Relaxed surfaces of Mn2As2LiNa (P4/nmm)

Miller indices refer to the conventional cell with roughly a = 4.1 Å, c = 13.4 Å. A slab's termination, or an adsorbate's site, needn't be the most stable one. Unless it was free, the lattice is the bulk crystal's, which may come from another functional.

A (001) slab (4 As, 2 Li, 4 Mn and 2 Na atoms), relaxed in r2SCAN:
12
Lattice="4.1028 0 0 0 4.1028 0 0 0 26.3079" pbc="T T F"
Na 1.026 1.026 7.483
As 3.077 3.077 8.421
Mn 3.077 1.026 9.957
Mn 1.026 3.077 9.957
As 1.026 1.026 11.469
Li 3.077 3.077 12.218
Li 1.026 1.026 14.09
As 3.077 3.077 14.839
Mn 3.077 1.026 16.351
Mn 1.026 3.077 16.351
As 1.026 1.026 17.887
Na 3.077 3.077 18.825
